Relaxed structures from a DFT study of an O vacancy holding one H in amorphous In-Ga-Zn oxide (In:Ga:Zn = 1:3:6)

They can include metastable forms and reference structures, such as a clean host or a free molecule. Learned potentials proposed many of the starting structures, and made any amorphous part.

A periodic cell (Ga21HIn7O83Zn42, charge +1), relaxed in r2SCAN:
154
Lattice="12.3828 0 0 0 12.3828 0 0 0 12.3828" pbc="T T T"
Zn 0.267 3.861 0.165
O 0.328 1.968 0.334
O 10.688 3.878 0.262
O 3.776 2.918 0.552
O 2.979 5.493 0.646
O 0.739 7.547 0.583
O 11.69 9.897 0.685
Ga 5.105 1.706 0.765
Ga 1.097 9.36 0.755
Ga 7.711 10.12 0.799
O 6.899 2.137 0.922
Zn 10.43 8.453 0.857
Zn 11.286 11.788 0.896
O 9.864 6.674 1.003
O 2.606 0.106 1.071
O 9.986 0.77 1.28
Ga 5.425 8.722 1.283
Zn 8.071 0.584 1.42
Zn 7.466 3.918 1.351
Zn 4.658 6.042 1.376
Ga 1.263 1.235 1.687
O 7.218 8.379 1.777
Zn 2.393 4.198 2.019
O 0.337 4.911 1.989
Zn 8.22 6.501 2.052
Zn 10.791 4.289 2.155
O 6.239 5.232 2.189
Ga 0.387 6.738 2.201
O 1.992 9.765 2.246
O 7.785 11.217 2.267
O 0.015 0.067 2.442
O 4.828 1.117 2.503
O 4.821 10.161 2.481
Zn 3.775 11.751 2.496
O 8.89 4.415 2.616
O 4.685 7.569 2.615
O 1.866 2.514 2.938
O 11.434 7.74 3.091
Zn 10.679 0.893 3.19
Zn 1.101 11.126 3.343
Zn 3.258 8.726 3.353
Zn 6.476 1.552 3.544
O 1.677 7.167 3.472
Zn 6.401 10.736 3.516
O 8.408 1.546 3.609
O 10.984 2.869 3.629
O 3.592 4.601 3.552
Zn 3.734 2.333 3.727
Ga 5.443 4.797 3.792
Zn 6.434 7.74 3.751
Ga 9.137 3.197 4.013
O 8.328 7.015 3.969
O 2.642 12.062 4.068
Ga 10.103 7.409 4.311
Zn 0.44 3.008 4.352
O 5.624 3.092 4.417
Zn 2.283 5.69 4.51
Zn 0.51 8.38 4.478
O 10.178 12.068 4.634
O 6.417 12.334 4.703
O 0.248 10.225 4.765
O 6.558 9.313 4.891
O 6.002 6.055 5.027
Zn 8.334 12.323 5.053
O 3.192 9.09 5.259
Ga 10.96 10.612 5.319
O 10.307 5.924 5.365
O 9.987 8.964 5.374
Ga 2.167 0.592 5.538
O 0.566 1.453 5.53
O 8.424 3.774 5.546
O 1.082 4.464 5.57
O 3.757 1.614 5.656
In 8.069 5.811 5.834
Zn 5.072 0.195 6.016
Zn 4.942 9.425 5.954
Zn 8.14 9.305 6.061
O 2.917 6.278 6.259
O 0.281 7.716 6.337
Zn 5.148 2.924 6.356
Zn 4.824 6.236 6.544
In 11.874 5.613 6.703
O 8.391 11.196 6.746
In 2.292 8.173 6.9
H 6.413 2.035 6.98
O 7.833 7.604 7.113
O 5.186 11.029 7.128
Zn 12.238 2.086 7.166
Zn 7.887 2.933 7.207
Ga 2.371 4.619 7.157
Zn 11.04 8.543 7.229
O 11.248 10.509 7.184
O 4.325 4.377 7.337
O 2.196 12.284 7.308
O 4.857 8.006 7.406
Zn 0.605 11.151 7.717
O 11.356 3.697 7.808
O 7.415 4.868 7.769
Zn 9.954 12.057 7.893
O 9.205 1.689 7.964
O 10.579 6.802 8.031
O 1.748 2.969 8.059
Zn 6.976 11.11 8.059
O 1.141 5.626 8.172
O 11.932 0.459 8.34
Ga 6.46 7.974 8.334
O 2.083 9.75 8.304
Zn 3.679 11.133 8.297
Ga 2.53 1.389 8.472
O 4.288 1.047 8.567
Zn 8.841 5.963 8.686
Zn 5.712 4.612 8.907
Ga 10.092 2.811 9.114
O 7.089 9.472 9.199
In 0.375 4.213 9.474
O 6.003 6.685 9.604
O 9.315 11.308 9.588
O 6.66 12.301 9.65
Zn 11.454 7.231 9.693
Ga 5.504 1.387 9.838
O 6.318 2.967 9.839
O 9.358 4.365 9.814
O 11.118 9.057 9.782
O 1.811 0.794 10.089
Ga 12.331 0.856 10.127
Zn 2.65 9.261 10.138
In 8.996 9.27 10.146
O 11.625 2.555 10.221
O 4.075 10.798 10.269
O 4.335 4.892 10.41
O 8.792 7.105 10.387
O 2.795 7.427 10.544
Ga 8.425 0.148 10.566
Ga 4.452 6.719 10.673
O 9.098 1.819 10.836
O 11.931 5.832 10.793
Zn 7.863 3.383 10.871
Zn 11.881 10.276 10.971
Ga 5.826 11.281 11.139
O 1.592 4.294 11.184
O 11.628 12.112 11.334
Zn 7.117 6.658 11.367
O 1.557 10.174 11.5
In 2.787 12.012 11.501
O 4.885 0.627 11.568
In 9.889 5.515 11.622
Zn 1.481 6.367 11.603
Ga 3.354 4.154 11.715
O 7.541 11.85 12.03
O 7.79 4.936 12.066
Zn 10.61 1.968 12.249
O 5.38 7.177 12.245
O 9.114 9.485 12.214
O 5.98 9.875 12.296

A periodic cell (Ga21HIn7O83Zn42, charge +1), relaxed in HSE06:
154
Lattice="12.3828 0 0 0 12.3828 0 0 0 12.3828" pbc="T T T"
Zn 0.259 3.857 0.149
O 0.327 1.967 0.335
O 10.684 3.877 0.258
O 3.776 2.921 0.542
O 2.986 5.493 0.637
O 0.746 7.547 0.59
O 11.693 9.896 0.695
Ga 5.093 1.707 0.777
Zn 10.416 8.46 0.843
Ga 1.095 9.357 0.759
Ga 7.708 10.117 0.797
Zn 11.302 11.801 0.899
O 6.881 2.127 0.978
O 9.853 6.681 0.978
O 2.598 0.109 1.059
O 9.989 0.773 1.288
Zn 7.461 3.92 1.343
Ga 5.433 8.731 1.282
Zn 8.078 0.572 1.409
Zn 4.665 6.059 1.364
Ga 1.265 1.242 1.685
O 7.218 8.383 1.779
Zn 2.4 4.208 2.023
O 0.346 4.907 1.976
Zn 8.238 6.488 2.059
Zn 10.799 4.264 2.15
O 6.234 5.231 2.187
Ga 0.392 6.728 2.197
O 1.991 9.771 2.24
O 7.79 11.209 2.26
O 0.02 0.078 2.442
O 4.812 1.11 2.505
O 4.822 10.17 2.462
Zn 3.757 11.751 2.499
O 8.895 4.41 2.608
O 4.686 7.581 2.602
O 1.868 2.516 2.936
O 11.426 7.697 3.097
Zn 10.674 0.895 3.196
Zn 3.258 8.731 3.345
Zn 1.094 11.128 3.345
Zn 6.474 1.557 3.542
O 1.673 7.163 3.468
Zn 6.401 10.734 3.504
O 8.411 1.555 3.632
O 10.982 2.876 3.639
O 3.587 4.62 3.553
Zn 3.733 2.325 3.725
Zn 6.44 7.742 3.741
Ga 5.436 4.802 3.783
Ga 9.135 3.206 4.011
O 8.332 7.003 3.972
O 2.63 12.06 4.08
Ga 10.1 7.391 4.322
Zn 0.447 3.01 4.358
O 5.61 3.098 4.404
Zn 2.286 5.704 4.529
Zn 0.486 8.364 4.463
O 10.18 12.06 4.635
O 0.227 10.207 4.739
O 6.42 12.333 4.69
O 6.557 9.313 4.881
O 5.997 6.05 5.021
Zn 8.338 12.334 5.057
O 3.207 9.085 5.257
Ga 10.956 10.606 5.314
O 10.304 5.925 5.389
O 9.99 8.957 5.367
Ga 2.173 0.598 5.547
O 0.583 1.468 5.543
O 8.413 3.79 5.533
O 1.082 4.474 5.582
O 3.765 1.603 5.655
In 8.056 5.811 5.833
Zn 5.092 0.191 6.012
Zn 8.139 9.3 6.046
Zn 4.954 9.424 5.971
Zn 5.128 2.941 6.34
O 2.905 6.295 6.282
O 0.287 7.71 6.328
Zn 4.814 6.247 6.534
In 11.874 5.61 6.711
O 8.388 11.191 6.743
In 2.281 8.194 6.875
H 6.401 2.04 6.977
O 7.84 7.592 7.097
O 5.191 11.035 7.137
Zn 12.251 2.084 7.184
Zn 7.899 2.945 7.199
Ga 2.361 4.629 7.167
Zn 11.044 8.533 7.203
O 11.256 10.505 7.174
O 4.311 4.387 7.334
O 2.195 12.295 7.315
O 4.885 8.004 7.405
Zn 0.608 11.155 7.721
O 11.366 3.701 7.814
O 7.419 4.872 7.766
Zn 9.953 12.045 7.897
O 9.214 1.702 7.961
O 10.59 6.803 8.027
O 1.752 2.971 8.076
Zn 6.984 11.098 8.074
O 1.126 5.619 8.177
Ga 6.479 7.955 8.328
O 2.092 9.744 8.294
Zn 3.687 11.151 8.308
O 11.935 0.455 8.351
Ga 2.522 1.391 8.488
O 4.273 1.044 8.597
Zn 8.853 5.958 8.685
Zn 5.703 4.605 8.905
Ga 10.106 2.814 9.107
O 7.119 9.447 9.184
In 0.37 4.221 9.48
O 6.004 6.679 9.6
O 9.293 11.304 9.585
Zn 11.438 7.231 9.694
O 6.651 12.295 9.665
Ga 5.502 1.382 9.848
O 6.308 2.959 9.841
O 9.369 4.36 9.812
O 11.107 9.057 9.81
O 1.805 0.781 10.098
Ga 12.329 0.858 10.134
Zn 2.648 9.265 10.135
In 8.999 9.266 10.149
O 11.633 2.556 10.212
O 4.068 10.809 10.287
O 4.337 4.896 10.419
O 8.805 7.099 10.385
O 2.81 7.434 10.547
Ga 8.42 0.145 10.568
Ga 4.46 6.718 10.675
O 9.095 1.81 10.835
Zn 7.872 3.383 10.84
O 11.925 5.83 10.795
Zn 11.878 10.274 10.995
O 1.592 4.3 11.179
Ga 5.82 11.299 11.162
O 11.617 12.115 11.331
Zn 7.123 6.644 11.354
O 1.556 10.172 11.506
In 2.78 12.007 11.503
O 4.887 0.631 11.58
In 9.889 5.507 11.621
Zn 1.494 6.373 11.605
Ga 3.349 4.157 11.713
O 7.539 11.858 12.032
O 7.797 4.923 12.055
Zn 10.602 1.966 12.249
O 5.39 7.185 12.236
O 9.105 9.492 12.206
O 5.986 9.879 12.291

A periodic cell (Ga21HIn7O83Zn42, net moment 1 μB), relaxed in r2SCAN:
154
Lattice="12.3828 0 0 0 12.3828 0 0 0 12.3828" pbc="T T T"
Zn 0.307 3.873 0.168
O 10.695 3.885 0.23
O 0.287 1.964 0.328
O 3.861 2.999 0.497
O 0.691 7.571 0.565
O 2.88 5.604 0.733
Ga 1.085 9.363 0.827
O 11.685 9.932 0.763
Ga 7.721 10.079 0.756
Ga 5.032 1.645 0.878
Zn 10.457 8.438 0.899
O 9.808 6.675 0.977
Zn 11.235 11.809 0.963
O 2.432 0.044 1.202
O 6.826 2.086 1.19
Ga 5.427 8.724 1.245
Zn 8.057 0.529 1.32
O 9.954 0.815 1.317
Zn 7.46 3.906 1.303
Zn 4.611 6.025 1.334
Ga 1.158 1.258 1.737
Zn 2.578 4.081 1.825
O 7.218 8.385 1.768
O 0.259 4.902 1.958
Zn 8.185 6.481 2.046
Zn 10.762 4.301 2.135
O 6.259 5.272 2.135
Ga 0.428 6.702 2.171
O 7.81 11.191 2.211
O 1.943 9.75 2.344
O 4.808 10.186 2.428
O 12.327 0.096 2.543
O 4.705 1.159 2.63
O 8.866 4.393 2.614
O 4.7 7.58 2.597
Zn 3.736 11.774 2.551
O 1.848 2.561 2.907
O 11.446 7.747 3.041
Zn 10.59 0.927 3.249
Zn 3.283 8.716 3.349
Zn 6.41 10.741 3.448
Zn 1.132 11.205 3.413
Zn 6.522 1.596 3.459
O 3.65 4.537 3.527
O 1.685 7.136 3.468
O 8.463 1.565 3.744
O 10.989 2.905 3.657
Zn 6.448 7.778 3.721
Zn 3.717 2.425 3.781
Ga 5.5 4.823 3.752
O 8.357 7.048 3.949
Ga 9.152 3.242 4.068
Zn 0.449 3.008 4.338
Ga 10.133 7.448 4.288
O 2.714 11.994 4.258
O 5.755 3.145 4.409
Zn 2.315 5.633 4.446
Zn 0.538 8.4 4.414
O 6.427 12.341 4.606
O 10.188 12.084 4.711
O 0.27 10.225 4.783
O 6.569 9.351 4.865
O 6.026 6.101 4.987
Zn 8.328 0.004 5.096
O 3.221 9.079 5.258
Ga 10.995 10.629 5.345
O 10.337 5.986 5.373
O 10.001 8.994 5.367
O 0.629 1.458 5.553
O 8.487 3.849 5.608
O 1.118 4.447 5.564
Ga 2.24 0.643 5.665
O 3.817 1.676 5.67
Zn 5.035 0.131 5.844
In 8.097 5.886 5.82
Zn 4.965 9.443 5.944
Zn 8.151 9.371 6.045
O 2.935 6.271 6.203
Zn 5.235 2.97 6.301
O 0.293 7.716 6.288
Zn 4.836 6.268 6.494
In 11.914 5.637 6.689
O 8.355 11.25 6.751
H 6.463 2.051 6.928
In 2.286 8.153 6.868
Ga 2.401 4.611 7.13
O 7.867 7.687 7.105
O 5.169 11.086 7.12
Zn 12.335 2.111 7.196
Zn 11.073 8.549 7.215
O 11.28 10.505 7.213
Zn 7.885 3.035 7.279
O 4.354 4.392 7.294
O 4.88 8.026 7.384
O 2.357 0.028 7.486
O 7.449 5.02 7.733
O 11.408 3.731 7.783
Zn 0.635 11.19 7.809
Zn 9.954 12.091 7.858
O 9.202 1.736 7.973
O 1.752 2.951 8.073
O 1.194 5.636 8.149
O 10.659 6.837 8.067
Zn 6.971 11.152 8.107
O 11.901 0.459 8.314
Ga 6.475 8.003 8.329
O 2.055 9.73 8.294
Zn 3.656 11.013 8.287
Zn 8.893 6.051 8.665
Ga 2.576 1.465 8.762
Zn 5.752 4.735 8.855
Ga 10.146 2.872 9.046
Ga 5.47 1.57 9.216
O 7.093 9.501 9.194
O 6.556 3.002 9.423
In 0.407 4.247 9.482
O 9.183 11.365 9.509
O 6.003 6.735 9.609
O 6.502 0.039 9.658
O 9.416 4.421 9.758
Zn 11.52 7.269 9.755
O 11.127 9.087 9.844
O 3.832 2.112 10.002
O 1.661 0.549 10.115
Ga 12.219 0.806 10.139
In 9 9.318 10.145
O 11.628 2.552 10.182
Zn 2.649 9.271 10.184
O 4.031 10.831 10.238
O 4.447 4.869 10.405
O 8.804 7.131 10.389
Ga 8.344 0.233 10.505
O 2.818 7.424 10.543
Zn 7.877 3.442 10.72
Ga 4.452 6.674 10.711
O 12.001 5.822 10.812
O 9.052 1.863 10.869
O 1.688 4.174 11.144
Zn 11.881 10.279 11.077
Ga 3.448 3.586 11.197
Ga 5.766 11.354 11.205
Zn 7.131 6.665 11.357
O 11.446 12.111 11.353
In 9.91 5.521 11.602
O 1.552 10.163 11.566
In 2.775 12.014 11.612
Zn 1.645 6.301 11.728
O 7.781 4.892 12.006
O 7.547 11.861 11.975
O 4.766 0.283 12.058
O 9.164 9.492 12.21
O 6.029 9.825 12.224
Zn 10.575 1.981 12.252
O 5.402 7.164 12.25

A periodic cell (Ga21HIn7O83Zn42, net moment 1 μB), relaxed in HSE06:
154
Lattice="12.3828 0 0 0 12.3828 0 0 0 12.3828" pbc="T T T"
Zn 0.292 3.87 0.142
O 10.683 3.876 0.228
O 0.286 1.963 0.328
O 3.857 2.99 0.491
O 0.707 7.564 0.569
O 2.912 5.585 0.708
Ga 1.079 9.355 0.824
O 11.681 9.921 0.761
Ga 7.707 10.086 0.763
Ga 5.024 1.642 0.883
O 9.788 6.68 0.95
Zn 10.43 8.443 0.882
Zn 11.249 11.813 0.958
O 2.426 0.046 1.19
O 6.814 2.082 1.204
Zn 8.058 0.529 1.319
O 9.953 0.808 1.319
Zn 7.456 3.902 1.3
Zn 4.627 6.046 1.323
Ga 5.431 8.735 1.252
Ga 1.161 1.262 1.733
Zn 2.595 4.082 1.825
O 7.214 8.398 1.778
O 0.267 4.899 1.934
Zn 10.777 4.269 2.132
O 6.262 5.273 2.138
Zn 8.2 6.462 2.058
Ga 0.426 6.692 2.165
O 7.799 11.195 2.212
O 1.932 9.751 2.336
O 4.8 10.193 2.429
O 12.327 0.104 2.533
O 4.7 1.156 2.628
O 8.874 4.388 2.604
O 4.697 7.592 2.587
Zn 3.718 11.781 2.56
O 1.848 2.559 2.905
O 11.434 7.708 3.045
Zn 10.584 0.927 3.248
Zn 3.284 8.735 3.342
Zn 1.114 11.202 3.412
Zn 6.517 1.6 3.468
O 3.646 4.547 3.528
O 1.676 7.129 3.459
Zn 6.401 10.749 3.451
O 8.465 1.575 3.749
O 10.989 2.908 3.665
Ga 5.494 4.83 3.746
Zn 6.454 7.784 3.715
Zn 3.719 2.422 3.78
O 8.359 7.035 3.954
Ga 9.15 3.248 4.063
Zn 0.457 3.002 4.346
Ga 10.129 7.431 4.299
O 2.683 12.004 4.253
O 5.74 3.154 4.399
Zn 0.512 8.384 4.394
Zn 2.315 5.644 4.458
O 6.431 12.349 4.614
O 10.185 12.073 4.704
O 0.247 10.206 4.76
O 6.567 9.353 4.861
O 6.019 6.099 4.984
Zn 8.332 0.01 5.101
O 3.236 9.081 5.258
Ga 10.989 10.623 5.341
O 10.334 5.986 5.395
O 10.002 8.987 5.361
O 0.646 1.468 5.57
O 8.471 3.861 5.588
O 1.117 4.456 5.574
Ga 2.251 0.646 5.67
O 3.824 1.669 5.671
In 8.084 5.884 5.82
Zn 5.087 0.168 5.899
Zn 4.976 9.45 5.963
Zn 8.15 9.366 6.035
O 2.92 6.292 6.219
Zn 5.214 2.998 6.289
O 0.295 7.71 6.277
Zn 4.822 6.287 6.485
In 11.913 5.636 6.695
In 2.27 8.177 6.838
O 8.357 11.243 6.753
H 6.45 2.053 6.917
Ga 2.39 4.625 7.137
O 7.872 7.676 7.091
O 5.18 11.091 7.138
Zn 12.351 2.109 7.217
Zn 11.072 8.541 7.187
O 11.288 10.503 7.203
Zn 7.9 3.041 7.269
O 4.34 4.412 7.292
O 4.908 8.028 7.386
O 2.364 0.041 7.494
O 7.458 5.019 7.728
O 11.417 3.736 7.788
Zn 0.638 11.196 7.809
Zn 9.957 12.079 7.871
O 9.218 1.747 7.968
O 1.754 2.958 8.083
O 10.666 6.838 8.06
Zn 6.987 11.138 8.13
O 1.178 5.633 8.152
O 11.91 0.453 8.332
Ga 6.495 7.985 8.325
O 2.063 9.726 8.281
Zn 3.659 11.025 8.295
Zn 8.905 6.038 8.667
Ga 2.574 1.476 8.773
Zn 5.747 4.725 8.855
Ga 10.162 2.872 9.042
Ga 5.467 1.565 9.234
O 7.12 9.474 9.189
O 6.549 2.995 9.419
In 0.403 4.258 9.484
O 9.165 11.357 9.513
O 6.011 6.724 9.602
O 6.498 0.035 9.674
O 9.422 4.409 9.759
Zn 11.497 7.262 9.754
O 11.112 9.083 9.868
O 3.831 2.132 9.994
O 1.672 0.556 10.128
Ga 12.233 0.814 10.151
O 11.641 2.554 10.172
Zn 2.651 9.271 10.18
In 9.002 9.31 10.154
O 4.024 10.835 10.249
O 4.453 4.874 10.415
O 8.818 7.122 10.386
Ga 8.34 0.223 10.515
O 2.84 7.429 10.544
Zn 7.888 3.427 10.703
Ga 4.467 6.675 10.711
O 11.977 5.81 10.809
O 9.054 1.846 10.867
O 1.686 4.183 11.135
Zn 11.883 10.276 11.087
Ga 3.446 3.6 11.203
Ga 5.758 11.365 11.221
Zn 7.141 6.646 11.345
O 11.455 12.112 11.35
In 9.905 5.505 11.604
O 1.553 10.157 11.569
In 2.771 12.006 11.615
Zn 1.674 6.307 11.732
O 7.784 4.874 11.996
O 7.537 11.866 11.982
O 4.753 0.294 12.053
O 5.418 7.176 12.24
O 9.139 9.501 12.207
O 6.018 9.84 12.235
Zn 10.569 1.972 12.254

A periodic cell (Ga21HIn7O83Zn42, charge -1), relaxed in r2SCAN:
154
Lattice="12.3828 0 0 0 12.3828 0 0 0 12.3828" pbc="T T T"
O 0.341 2.045 0.328
O 10.674 3.891 0.259
Zn 0.293 3.963 0.265
O 3.889 3.147 0.527
O 0.654 7.56 0.559
O 11.694 9.916 0.708
Ga 7.697 10.134 0.732
Ga 5.048 1.747 0.795
Ga 1.093 9.349 0.777
Zn 10.461 8.441 0.877
Zn 11.249 11.786 0.889
O 2.809 5.752 1.039
O 9.753 6.703 0.98
O 2.475 0.086 1.148
O 6.854 2.138 1.059
O 9.973 0.795 1.247
Zn 8.059 0.59 1.317
Zn 7.452 3.944 1.348
Ga 5.426 8.764 1.265
Zn 4.622 6.042 1.406
Ga 1.172 1.259 1.711
O 7.217 8.454 1.777
Zn 2.632 4.072 1.884
Zn 8.129 6.582 2.031
O 0.196 4.912 2.054
Zn 10.713 4.344 2.159
O 6.217 5.243 2.221
Ga 0.486 6.695 2.183
O 7.779 11.245 2.192
O 1.963 9.715 2.295
O 4.815 10.216 2.426
O 12.336 0.076 2.468
Zn 3.77 11.801 2.478
O 4.748 1.216 2.558
O 4.722 7.619 2.649
O 8.843 4.404 2.658
O 1.819 2.56 2.901
O 11.442 7.715 3.03
Zn 10.613 0.906 3.179
Zn 1.128 11.166 3.339
Zn 3.245 8.684 3.384
Zn 6.476 1.584 3.494
O 1.697 7.128 3.517
Zn 6.424 10.708 3.454
O 10.967 2.861 3.646
O 8.419 1.548 3.679
O 3.647 4.431 3.664
Zn 3.618 2.292 3.776
Ga 5.49 4.741 3.843
Zn 6.382 7.751 3.8
O 8.305 7.046 3.951
Ga 9.14 3.2 4.052
O 2.666 12.097 4.079
Ga 10.107 7.404 4.249
Zn 0.421 2.998 4.356
Zn 0.49 8.377 4.41
Zn 2.299 5.601 4.486
O 5.827 3.102 4.571
O 10.162 12.051 4.613
O 6.414 12.321 4.612
O 0.229 10.215 4.706
O 6.509 9.347 4.907
O 6 6.061 5.048
Zn 8.323 12.346 5.044
O 3.181 9.027 5.294
O 9.959 8.967 5.301
Ga 10.954 10.6 5.282
O 10.283 5.949 5.351
Ga 2.173 0.512 5.649
O 0.644 1.486 5.568
O 3.785 1.571 5.631
O 8.498 3.819 5.601
O 1.071 4.445 5.603
Zn 4.965 0.027 5.795
In 8.075 5.861 5.824
Zn 8.132 9.332 6.017
Zn 4.89 9.44 6.041
O 0.207 7.654 6.229
Zn 5.014 2.938 6.337
O 2.913 6.241 6.253
Zn 4.813 6.237 6.563
In 11.85 5.585 6.695
O 8.394 11.225 6.719
In 2.184 8.11 6.897
O 7.87 7.643 7.093
O 11.214 10.456 7.147
O 5.183 11.083 7.143
O 2.212 11.884 7.149
H 6.393 2.037 7.245
Ga 2.335 4.635 7.205
Zn 11.013 8.505 7.159
Zn 0.106 2.085 7.288
Zn 8.037 3.092 7.291
O 4.325 4.38 7.402
O 4.908 7.985 7.424
Zn 0.617 11.009 7.687
O 11.412 3.691 7.825
O 7.419 4.947 7.768
Zn 10.002 12.027 7.866
O 9.153 1.712 8.037
O 10.601 6.811 8.038
Zn 6.98 11.073 8.029
O 1.774 3.023 8.178
O 1.12 5.703 8.189
O 11.902 0.42 8.292
Ga 6.506 7.979 8.34
O 1.725 9.438 8.402
Zn 3.683 11.574 8.36
O 4.2 1.154 8.505
Zn 8.885 5.995 8.701
Ga 5.914 1.561 8.892
Zn 5.716 4.735 8.974
Ga 10.172 2.814 9.109
O 7.151 9.481 9.169
Ga 2.896 2.105 9.41
O 6.679 0.014 9.546
In 0.377 4.308 9.563
O 9.329 11.328 9.561
O 6.042 6.741 9.653
Zn 11.569 7.28 9.675
O 6.345 3.041 9.782
O 9.37 4.357 9.777
O 11.132 9.075 9.826
O 1.834 0.64 10.033
Ga 12.373 0.798 10.052
Zn 2.68 9.319 10.066
O 11.694 2.522 10.204
In 9.033 9.29 10.151
O 4.065 10.868 10.194
O 8.789 7.121 10.39
Ga 8.429 0.195 10.49
O 4.396 4.966 10.505
O 2.895 7.538 10.689
Zn 7.892 3.388 10.83
O 11.832 5.826 10.769
Ga 4.502 6.756 10.764
O 9.121 1.838 10.851
Zn 11.952 10.281 10.984
Ga 3.359 3.61 11.181
Ga 5.764 11.427 11.167
O 1.633 4.454 11.295
O 11.661 12.123 11.33
Zn 7.152 6.678 11.404
O 1.59 10.161 11.54
In 9.886 5.524 11.611
In 2.777 11.994 11.575
Zn 1.793 6.378 11.839
O 4.758 0.441 11.9
O 7.533 11.892 11.941
O 7.781 4.912 12.048
Zn 10.685 1.986 12.219
O 9.145 9.514 12.213
O 5.983 9.898 12.226
O 5.443 7.188 12.329

A periodic cell (Ga21HIn7O83Zn42, charge -1), relaxed in HSE06:
154
Lattice="12.3828 0 0 0 12.3828 0 0 0 12.3828" pbc="T T T"
Zn 0.28 3.964 0.242
O 0.335 2.048 0.335
O 10.663 3.887 0.255
O 3.887 3.135 0.531
O 0.672 7.557 0.567
O 11.694 9.913 0.71
Ga 7.688 10.134 0.729
Ga 5.039 1.739 0.81
Ga 1.091 9.345 0.776
Zn 10.437 8.453 0.854
Zn 11.267 11.798 0.89
O 2.844 5.737 1.023
O 9.737 6.715 0.95
O 2.462 0.085 1.136
O 6.839 2.128 1.109
Zn 8.062 0.58 1.299
O 9.972 0.794 1.252
Zn 7.453 3.94 1.347
Ga 5.433 8.772 1.266
Zn 4.647 6.057 1.398
Ga 1.174 1.266 1.711
O 7.218 8.457 1.78
Zn 2.652 4.073 1.891
O 0.203 4.911 2.033
Zn 8.146 6.574 2.04
Zn 10.73 4.303 2.158
O 6.223 5.237 2.231
Ga 0.474 6.689 2.179
O 7.778 11.241 2.181
O 1.958 9.717 2.288
O 4.814 10.223 2.409
O 12.336 0.088 2.466
Zn 3.751 11.8 2.478
O 4.734 1.208 2.565
O 4.725 7.631 2.638
O 8.856 4.4 2.651
O 1.819 2.559 2.904
O 11.43 7.681 3.036
Zn 10.601 0.907 3.183
Zn 1.117 11.165 3.337
Zn 3.239 8.682 3.375
Zn 6.42 10.712 3.441
Zn 6.477 1.589 3.495
O 1.69 7.12 3.505
O 8.426 1.56 3.704
O 10.967 2.865 3.66
O 3.645 4.441 3.671
Zn 3.62 2.29 3.781
Ga 5.487 4.742 3.844
Zn 6.384 7.754 3.793
O 8.309 7.037 3.956
Ga 9.14 3.211 4.055
O 2.648 12.094 4.081
Ga 10.104 7.39 4.263
Zn 0.429 2.99 4.368
Zn 0.471 8.362 4.394
Zn 2.296 5.61 4.5
O 5.807 3.103 4.568
O 10.16 12.039 4.609
O 6.42 12.321 4.601
O 0.211 10.198 4.685
O 6.507 9.349 4.896
O 5.996 6.059 5.045
Zn 8.326 12.357 5.055
O 3.192 9.017 5.292
O 9.962 8.962 5.295
Ga 10.951 10.596 5.277
O 10.28 5.951 5.375
O 0.66 1.493 5.587
O 3.786 1.559 5.633
O 8.481 3.838 5.589
O 1.068 4.453 5.616
Ga 2.178 0.507 5.652
Zn 4.991 0.036 5.799
In 8.064 5.867 5.826
Zn 8.13 9.332 6.003
Zn 4.899 9.435 6.051
O 0.212 7.646 6.217
Zn 4.991 2.944 6.336
O 2.899 6.255 6.271
Zn 4.801 6.249 6.553
In 11.849 5.584 6.703
O 8.394 11.22 6.719
In 2.172 8.126 6.874
O 7.875 7.641 7.078
Zn 11.014 8.496 7.129
O 11.221 10.453 7.136
O 5.191 11.088 7.144
O 2.217 11.878 7.146
H 6.385 2.011 7.238
Ga 2.323 4.647 7.216
Zn 0.118 2.085 7.308
Zn 8.052 3.112 7.287
O 4.311 4.392 7.398
O 4.934 7.984 7.423
Zn 0.621 11.009 7.692
O 11.418 3.696 7.829
O 7.428 4.961 7.764
Zn 10.011 12.01 7.875
O 9.16 1.73 8.037
O 10.608 6.815 8.032
Zn 6.988 11.068 8.043
O 1.776 3.035 8.193
O 1.103 5.699 8.194
O 11.91 0.415 8.308
Ga 6.524 7.966 8.334
O 1.729 9.425 8.392
Zn 3.695 11.589 8.357
O 4.194 1.166 8.516
Zn 8.898 5.992 8.704
Ga 5.907 1.558 8.894
Zn 5.704 4.732 8.972
Ga 10.183 2.819 9.105
O 7.173 9.462 9.16
Ga 2.893 2.115 9.422
O 6.67 0.017 9.551
In 0.374 4.315 9.567
O 6.046 6.735 9.646
O 9.308 11.324 9.559
Zn 11.554 7.276 9.673
O 6.352 3.041 9.76
O 9.374 4.351 9.775
O 11.121 9.072 9.854
O 1.834 0.651 10.055
Ga 12.377 0.805 10.063
Zn 2.676 9.32 10.064
O 11.7 2.526 10.196
In 9.034 9.286 10.151
O 4.058 10.878 10.201
O 8.797 7.119 10.386
Ga 8.422 0.193 10.488
O 4.405 4.973 10.523
O 2.919 7.545 10.691
Zn 7.899 3.387 10.806
O 11.805 5.812 10.76
Ga 4.519 6.761 10.764
O 9.116 1.828 10.852
Zn 11.95 10.282 11.002
Ga 3.358 3.627 11.196
Ga 5.756 11.435 11.178
O 1.628 4.467 11.289
O 11.655 12.128 11.327
Zn 7.162 6.664 11.393
O 1.591 10.162 11.545
In 9.881 5.514 11.612
In 2.776 11.994 11.575
O 4.751 0.437 11.914
Zn 1.829 6.385 11.854
O 7.524 11.898 11.935
O 7.785 4.899 12.043
Zn 10.677 1.983 12.22
O 9.128 9.525 12.202
O 5.983 9.903 12.225
O 5.46 7.198 12.321
